Relaxed structures from a DFT study of the aqueous cleavage of the Si-N bond of Si(NHSiH3)3-NH2 (a cluster model of silicon nitride) by H2F3⁻; 3 further explicit waters

They can include metastable forms and fragments. Learned potentials proposed many of the starting structures.

The reactants' complex (3 F, 22 H, 4 N, 3 O and 4 Si atoms, charge -1, singlet), relaxed in B3LYP-D4 in a continuum of water:
36
pbc="F F F"
Si 1.841 -3.411 0.007
N 0.698 -2.254 0.605
Si 0.698 -0.578 0.334
N 2.184 -0.069 -0.324
Si 2.38 0.801 -1.814
N -0.607 -0.033 -0.597
Si -1.57 -0.968 -1.689
N 0.502 0.243 1.955
F -1.927 -0.635 2.804
F -1.814 -2.836 2.102
F -1.674 2.55 -0.137
O 0.36 3.002 1.371
O -1.069 3.227 -2.588
O -3.396 1.129 1.324
H 1.391 -4.751 0.454
H 1.927 -3.398 -1.476
H 3.208 -3.157 0.531
H -0.112 -2.637 1.107
H 3.042 -0.253 0.2
H 1.76 2.151 -1.764
H 3.837 0.953 -2.044
H 1.774 0.072 -2.955
H -0.946 0.932 -0.443
H -2.234 -0.042 -2.637
H -0.71 -1.916 -2.44
H -2.624 -1.765 -1.006
H -0.405 -0.036 2.402
H 1.257 0.014 2.612
H -1.889 -1.841 2.429
H 1.098 3.244 0.791
H 0.494 1.287 1.84
H -0.427 2.895 0.761
H -1.302 2.972 -1.655
H -0.143 2.961 -2.685
H -2.85 0.492 1.832
H -2.754 1.656 0.789

The products' complex (3 F, 22 H, 4 N, 3 O and 4 Si atoms, charge -1, singlet), relaxed in B3LYP-D4 in a continuum of water:
36
pbc="F F F"
Si -0.878 -0.397 2.435
N -0.52 -0.127 0.767
Si 0.221 -1.298 -0.317
N 1.898 -1.095 -0.736
Si 3.257 -1.605 0.183
N -0.702 -2.655 -0.894
Si -0.813 -4.213 -0.177
N -1.029 3.595 0.86
F -0.27 -0.336 -1.722
F 0.709 -2.244 1.086
F -1.41 3.557 -1.704
O -2.614 1.208 -1.904
O 0.844 2.227 -2.048
O 1.391 2.077 0.697
H -1.649 -1.637 2.716
H -1.71 0.752 2.89
H 0.343 -0.425 3.279
H -1.136 0.549 0.314
H -2.2 2.106 -1.843
H 3.378 -3.082 0.32
H 3.305 -1.039 1.559
H 4.476 -1.131 -0.529
H -1.199 -2.527 -1.773
H 0.492 -4.917 -0.053
H -1.433 -4.216 1.175
H -1.679 -5.045 -1.058
H -0.99 4.539 1.255
H -0.105 3.121 0.972
H -1.746 3.056 1.356
H 2.101 -0.549 -1.57
H -1.853 0.598 -1.878
H 0.016 2.77 -1.971
H -1.249 3.63 -0.189
H 0.52 1.306 -2.035
H 0.876 1.245 0.819
H 1.359 2.198 -0.281

An intermediate (3 F, 22 H, 4 N, 3 O and 4 Si atoms, charge -1, singlet), relaxed in B3LYP-D4 in a continuum of water:
36
pbc="F F F"
Si 0.496 -3.238 1.522
N 0.058 -1.561 1.499
Si -0.247 -0.619 0.051
N -1.81 -0.705 -0.742
Si -2.327 -1.99 -1.784
N 1.006 0.38 -0.611
Si 2.176 -0.099 -1.779
N -0.888 0.892 1.16
F 0.31 -1.957 -0.927
F 1.377 2.314 2.466
F 1.551 3.372 0.448
O -1.586 1.637 -2.606
O -0.926 3.403 -0.543
O 2.514 -0.171 2.534
H -0.459 -4.139 0.827
H 0.531 -3.649 2.952
H 1.844 -3.471 0.95
H -0.365 -1.237 2.368
H -2.581 -0.193 -0.315
H -3.761 -1.738 -2.092
H -2.234 -3.346 -1.186
H -1.584 -2.005 -3.068
H 1.097 1.345 -0.3
H 3.069 -1.198 -1.325
H 1.591 -0.52 -3.079
H 3.035 1.088 -2.043
H -1.165 1.702 0.587
H -1.697 0.644 1.738
H -0.16 1.244 1.799
H 1.479 2.856 1.463
H -1.33 2.323 -1.953
H -1.622 0.82 -2.066
H -1.343 4.266 -0.402
H 0 3.492 -0.213
H 2.169 0.748 2.525
H 1.781 -0.689 2.143
